Relaxed surfaces of Li5TaO5 (C2/m)

Miller indices refer to the conventional cell with roughly a = 9.7 Å, b = 4.0 Å, c = 5.8 Å, beta = 108.7°. A slab's termination, or an adsorbate's site, needn't be the most stable one. Unless it was free, the lattice is the bulk crystal's, which may come from another functional.

A (110) slab (30 Li, 30 O and 6 Ta atoms), relaxed in r2SCAN:
66
Lattice="6.5749 0 0 0.9179 8.8522 0 0 0 25.8925" pbc="T T F"
O 6.592 5.834 7.46
Li 6.716 4.028 8.132
Li 1.905 5.916 8.24
Li 3.861 8.244 8.221
Li 5.017 1.434 8.288
O 6.73 2.064 8.614
O 3.82 6.424 8.606
O 5.703 8.486 8.637
O 1.941 4.105 8.883
Ta 5.776 6.523 8.948
Li 3.827 4.46 9.048
Li 1.043 8.688 9.124
Ta 1.87 2.274 9.474
O 3.83 2.286 9.491
O 1.974 0.287 9.598
O 5.654 4.71 9.799
O 0.992 6.812 9.833
Li 3.858 0.331 10.28
Li 5.504 2.908 10.288
Li 2.842 7.243 10.254
Li 0.948 4.927 10.425
O 5.09 7.139 11.067
O 1.423 2.589 11.243
Li 5.372 5.042 11.729
Li 1.628 0.614 11.829
Li 7.261 6.991 11.786
Li 3.488 2.599 12.065
O 5.368 3.041 12.313
O 2.541 7.507 12.291
O 3.517 0.724 12.351
O 0.683 5.119 12.403
Ta 4.473 7.63 12.769
Li 5.362 1.027 12.946
Li 2.533 5.453 12.946
Ta 0.593 3.276 13.124
O 0.631 1.33 13.541
O 4.384 5.787 13.49
O 2.525 3.399 13.601
O 6.273 7.865 13.58
Li 1.578 8.307 13.828
Li 2.521 1.44 14.063
Li 4.38 3.915 14.106
Li 6.27 5.864 14.164
O 3.643 8.317 14.65
O 6.551 3.766 14.825
Li 4.118 5.978 15.467
Li 0.29 1.723 15.612
Li 2.225 3.662 15.638
Li 6.138 7.997 15.605
O 4.074 4.094 16.059
O 5.987 6.195 16.093
O 2.175 1.767 16.294
O 1.237 8.62 16.401
Ta 3.197 8.631 16.418
Li 4.024 2.218 16.768
Li 1.239 6.445 16.845
Ta 5.866 4.383 16.945
O 3.126 6.8 17.01
O 5.938 2.42 17.255
O 1.247 4.482 17.286
O 4.912 8.841 17.279
Li 5.706 0.62 17.604
Li 1.206 2.662 17.672
Li 3.162 4.99 17.652
Li 4.926 6.877 17.76
O 5.05 5.072 18.433

A (001) slab (20 Li, 20 O and 4 Ta atoms), relaxed in r2SCAN:
44
Lattice="5.2527 0 0 -2.2158 7.3882 0 0 0 25.8907" pbc="T T F"
Li 5.059 0.075 7.667
O 3.549 0.695 8.416
Li 3.909 2.748 8.488
O -0.279 4.431 8.503
Li 0.217 6.349 8.531
O -1.449 7.094 9.175
Li 1.896 1.402 9.347
O 2.314 3.341 9.316
Li 3.37 5.061 9.412
Ta 0.69 4.025 10.114
O 1.431 5.898 10.122
Ta 4.403 0.352 10.237
O -0.116 2.191 10.163
Li 3.197 3.034 11.016
Li -0.538 6.663 10.969
O 2.797 0.982 11.146
O -0.906 4.707 11.174
O 1.53 3.697 11.948
O -2.171 7.358 11.911
Li 1.252 1.677 12.096
Li 2.779 5.3 12.105
Li -0.09 4.385 12.88
Li 3.437 0.717 13.011
Li 2.095 3.425 13.795
Li -1.648 7.19 13.785
O 1.817 1.405 13.943
O 3.302 5.132 13.979
O 4.253 0.395 14.716
O 0.55 4.12 14.745
Li 0.15 2.068 14.874
Li 1.669 5.827 14.922
O 3.462 2.911 15.727
Ta -1.057 4.749 15.654
Ta 2.657 1.076 15.777
O -0.3 6.591 15.769
Li 5.23 0.04 16.478
Li 1.451 3.7 16.544
O 1.033 1.76 16.575
O 2.58 5.396 16.715
O 3.626 0.671 17.388
Li -0.562 2.354 17.402
Li 0.914 6.141 17.36
O -0.202 4.407 17.475
Li 3.541 5.027 18.224

A (010) slab (30 Li, 30 O and 6 Ta atoms), relaxed in r2SCAN:
66
Lattice="5.7988 0 0 -2.6969 9.2081 0 0 0 24.885" pbc="T T F"
Li 0 0 7.078
O 1.641 1.457 7.287
O -1.348 4.604 7.336
O 1.461 7.751 7.287
O 4.374 1.289 7.428
Li 3.154 2.806 7.374
Li -0.052 6.402 7.374
O -1.272 7.92 7.428
Li 0.023 2.542 7.48
Li 3.079 6.667 7.48
Ta 2.899 0 7.626
Ta -1.348 4.604 9.207
O 0.015 3.151 9.396
O 3.006 3.252 9.401
Li 1.551 4.604 9.406
O 0.095 5.956 9.401
O 3.087 6.058 9.396
O 2.899 0 9.48
Li 4.334 1.771 9.468
Li 1.568 1.995 9.466
Li 1.534 7.213 9.466
Li -1.232 7.438 9.468
Li 0 0 11.415
O 4.357 1.337 11.443
O 1.552 1.445 11.435
Li -0.008 2.641 11.425
Li 3.064 2.85 11.395
O -1.348 4.604 11.392
Li 0.038 6.358 11.395
Li 3.11 6.567 11.425
O 1.55 7.763 11.435
O -1.255 7.871 11.443
Ta 2.899 0 11.596
Ta -1.348 4.604 13.289
O 2.993 3.267 13.442
O 0.109 5.941 13.442
O 2.899 0 13.493
Li 4.286 1.754 13.49
Li 1.559 1.963 13.46
O -0.001 3.159 13.45
Li 1.551 4.604 13.47
O 3.103 6.049 13.45
Li 1.543 7.245 13.46
Li -1.184 7.454 13.49
Li -0.017 2.609 15.419
Li 3.016 2.834 15.417
O -1.348 4.604 15.405
Li 0.086 6.375 15.417
Li 3.118 6.599 15.419
Li 0 0 15.479
O 4.343 1.352 15.484
O 1.536 1.453 15.489
O 1.566 7.755 15.489
O -1.241 7.856 15.484
Ta 2.899 0 15.678
Ta -1.348 4.604 17.259
Li 1.528 2.063 17.405
Li 1.574 7.146 17.405
O 2.899 0 17.549
Li 4.196 1.798 17.511
O 2.976 3.315 17.457
O 0.126 5.893 17.457
Li -1.094 7.41 17.511
O -0.09 3.147 17.598
O 3.192 6.061 17.598
Li 1.551 4.604 17.807

A (20-1) slab (15 Li, 15 O and 3 Ta atoms), relaxed in r2SCAN with the first 11 atoms held:
33
Lattice="3.994 0 0 1.997 6.2643 0 0 0 26.0503" pbc="T T F"
Li 1.997 4.325 11.712
O 1.997 6.251 12.041
O 1.997 1.966 12.059
Ta 3.994 1.966 12.059
O 3.994 3.946 12.077
Li 3.994 5.872 12.406
O 3.994 1.968 14.041
Li 1.997 6.244 14.093
Li 3.994 3.932 14.19
Li 1.997 1.62 14.287
O 3.994 5.897 14.338
Li 1.997 0.398 7.131
O 1.997 6.143 7.309
O 1.997 2.393 7.574
O 3.994 4.299 7.831
Li 3.994 1.96 7.922
Ta 1.997 4.307 7.886
O 1.997 4.367 9.766
Li 1.997 2.204 9.861
O 3.994 1.919 9.977
Li 3.994 3.907 10.043
Li 3.994 0.022 10.151
Li 3.994 1.979 16.057
O 3.994 3.93 16.216
O 1.997 1.612 16.265
O 1.997 5.925 16.299
Ta 3.994 5.881 16.397
Li 1.997 3.54 16.714
Li 1.997 1.692 18.335
O 3.994 5.943 18.324
Li 3.994 3.855 18.545
O 1.997 3.505 18.596
Li 1.997 5.359 18.646

A (101) slab (25 Li, 25 O and 5 Ta atoms), relaxed in r2SCAN:
55
Lattice="3.994 0 0 0 12.8066 0 0 0 23.7396" pbc="T T F"
Li 1.997 3.514 7.253
O 0 7.959 7.526
Li 0 9.929 7.491
O 1.997 1.712 7.594
O 0 4.158 7.665
O 1.997 6.096 7.675
Li 1.997 8.255 7.683
O 1.997 10.371 7.742
Li 1.997 12.693 7.715
Li 0 2.072 7.801
Ta 0 6.055 7.923
Li 1.997 1.567 9.453
Li 0 8.326 9.551
Li 0 3.836 9.748
O 0 10.39 9.699
Ta 1.997 10.449 9.694
O 1.997 12.406 9.681
O 0 6.142 9.763
O 0 1.931 9.896
O 1.997 8.454 9.863
Li 0 12.755 9.961
Li 1.997 6.595 10.153
Li 1.997 12.589 11.639
Li 0 5.899 11.746
O 1.997 10.506 11.716
O 0 3.996 11.751
Ta 0 2.015 11.87
O 1.997 2.015 11.87
Li 1.997 8.418 11.87
O 0 0.034 11.989
O 1.997 6.331 12.024
Li 0 10.938 11.994
Li 1.997 4.248 12.101
Li 1.997 10.242 13.587
O 0 2.099 13.843
Li 0 4.082 13.779
O 1.997 8.382 13.877
Li 0 0.194 13.992
O 0 6.447 14.04
Ta 1.997 6.388 14.046
O 0 10.695 13.977
O 1.997 4.431 14.059
Li 0 8.511 14.189
Li 1.997 2.463 14.286
Ta 0 10.782 15.816
Li 0 1.958 15.939
Li 1.997 4.143 16.024
O 1.997 6.466 15.997
O 1.997 2.318 16.145
Li 1.997 8.582 16.057
O 1.997 10.74 16.065
O 0 12.679 16.075
Li 0 6.908 16.249
O 0 8.878 16.213
Li 1.997 0.516 16.486

A (100) slab (15 Li, 15 O and 3 Ta atoms), relaxed in r2SCAN:
33
Lattice="3.994 0 0 0 5.7988 0 0 0 28.0457" pbc="T T F"
Li 0 2.713 7.803
Li 0 5.748 7.847
O 1.997 2.78 8.028
O 1.997 5.67 8.077
O 0 1.357 9.242
Ta 1.997 1.342 9.346
Li 1.997 4.233 9.387
O 1.997 0.015 10.847
O 1.997 2.788 10.756
Li 0 2.772 11.217
Li 0 5.792 11.426
Li 1.997 4.243 12.023
Li 1.997 1.495 12.218
O 0 4.254 12.578
O 0 1.443 12.677
Li 0 0 14.023
Ta 0 2.899 14.023
O 1.997 2.899 14.023
O 0 4.356 15.368
O 0 1.544 15.468
Li 1.997 4.304 15.827
Li 1.997 1.556 16.023
Li 0 0.007 16.62
Li 0 3.026 16.829
O 1.997 5.784 17.199
O 1.997 3.011 17.289
Li 1.997 1.565 18.659
Ta 1.997 4.457 18.7
O 0 4.442 18.803
O 1.997 0.128 19.969
O 1.997 3.019 20.018
Li 0 0.05 20.199
Li 0 3.086 20.243

A (201) slab (20 Li, 20 O and 4 Ta atoms), relaxed in r2SCAN with the first 16 atoms held:
44
Lattice="3.994 0 0 -1.997 8.6727 0 0 0 27.2681" pbc="T T F"
O 0 4.406 11.643
Li 1.997 4.583 12.03
Li 0 6.31 11.975
O 1.997 6.599 12.415
Li 0 0 12.818
O 0 2.074 13.221
Li 0 4.09 13.607
Li 1.997 2.363 13.661
O 1.997 4.267 13.993
O 0 6.216 14.357
Ta 1.997 6.216 14.357
O 1.997 8.164 14.722
Li 0 1.396 15.054
Li 0 8.341 15.108
O 1.997 1.684 15.494
Li 1.997 3.758 15.897
Li 1.997 6.74 6.371
O 0 6.766 6.534
O 1.997 7.647 8.127
Ta 0 7.627 8.2
O 1.997 0.807 8.535
Li 0 1.055 8.804
Li 1.997 2.655 9.078
O 0 2.959 9.34
Li 0 4.788 9.819
O 0 6.715 9.862
Li 1.997 0.552 10.579
Li 1.997 7.262 10.608
O 0 0.518 10.848
O 1.997 2.427 11.214
Ta 0 2.47 11.336
O 1.997 5.809 16.213
Li 1.997 7.857 16.712
Li 0 6.111 16.774
O 0 8.029 16.953
Ta 1.997 1.291 17.534
O 0 1.22 17.562
O 1.997 3.205 17.804
Li 1.997 5.169 18.242
Li 0 3.701 18.312
O 0 5.507 18.507
Li 0 7.309 18.806
O 1.997 0.603 19.355
Li 0 0.774 19.538

A (51-3) slab (35 Li, 35 O and 7 Ta atoms), relaxed in r2SCAN with the first 27 atoms held:
77
Lattice="6.5749 0 0 0.8108 11.0745 0 0 0 24.8285" pbc="T T F"
Li 5.235 8.095 10.563
Ta 5.915 3.243 10.744
Li 0.83 9.466 10.925
O 4.029 3.791 10.992
O 5.511 10.043 11.109
Li 4.274 5.794 11.432
Li 2.194 4.205 11.521
O 6.521 4.999 11.476
Li 3.639 10.537 11.476
O 1.768 11.03 11.843
Li 5.638 0.533 12.028
O 2.439 6.208 11.961
Ta 0.553 6.756 12.209
Li 1.233 1.904 12.389
O 5.242 7.304 12.457
O 5.913 2.481 12.574
Li 4.042 2.974 12.941
O 1.16 8.512 12.941
Li 5.487 9.306 12.896
Li 3.407 7.717 12.985
O 2.17 3.468 13.308
O 3.652 9.72 13.425
Li 6.851 4.045 13.492
Ta 1.766 10.268 13.673
Li 2.446 5.416 13.854
O 6.455 10.816 13.921
O 0.551 5.993 14.038
O 4.835 6.306 6.803
Li 5.924 4.992 7.372
O 4.685 0.679 7.555
Li 2.937 1.333 7.722
O 2.387 8.098 7.87
Li 4.832 2.502 8
Ta 4.115 7.453 8.015
O 3.042 3.077 8.275
O 5.233 8.891 8.479
Li 2.525 9.962 8.486
Li 0.624 8.438 8.616
Li 1.323 3.35 8.763
O 5.979 3.85 8.835
Li 3.971 4.464 9.092
O 0.865 10.282 9.151
Ta 5.589 10.869 9.183
O 2.796 0.133 9.43
O 4.046 6.516 9.625
Li 1.008 0.676 10.047
Li 3.105 2.281 9.986
O 5.252 1.469 10.139
Li 2.265 6.851 10.125
O 0.592 7.577 10.438
O 1.227 2.653 10.589
Li 5.905 1.732 14.344
Li 5.285 6.502 14.305
Li 3.821 0.118 14.411
O 1.586 0.965 14.369
O 3.384 7.074 14.769
Li 1.392 7.643 14.934
O 4.086 2.226 14.983
Ta 2.186 2.689 15.148
Li 3.78 9.082 15.316
O 0.259 3.24 15.493
O 1.744 9.545 15.615
Li 4.983 3.773 15.706
Li 6.378 10.152 15.725
Li 0.537 5.254 15.83
O 2.687 4.462 15.942
O 4.641 10.48 16.179
O 5.176 5.565 16.267
Li 2.818 11.05 16.267
Ta 3.335 6.267 16.452
Li 3.868 1.126 16.683
O 1.438 6.795 16.82
O 2.124 1.796 16.907
Li 0.606 2.649 17.23
Li 5.925 6.953 17.323
Li 2.219 8.515 17.292
O 3.967 7.561 17.63
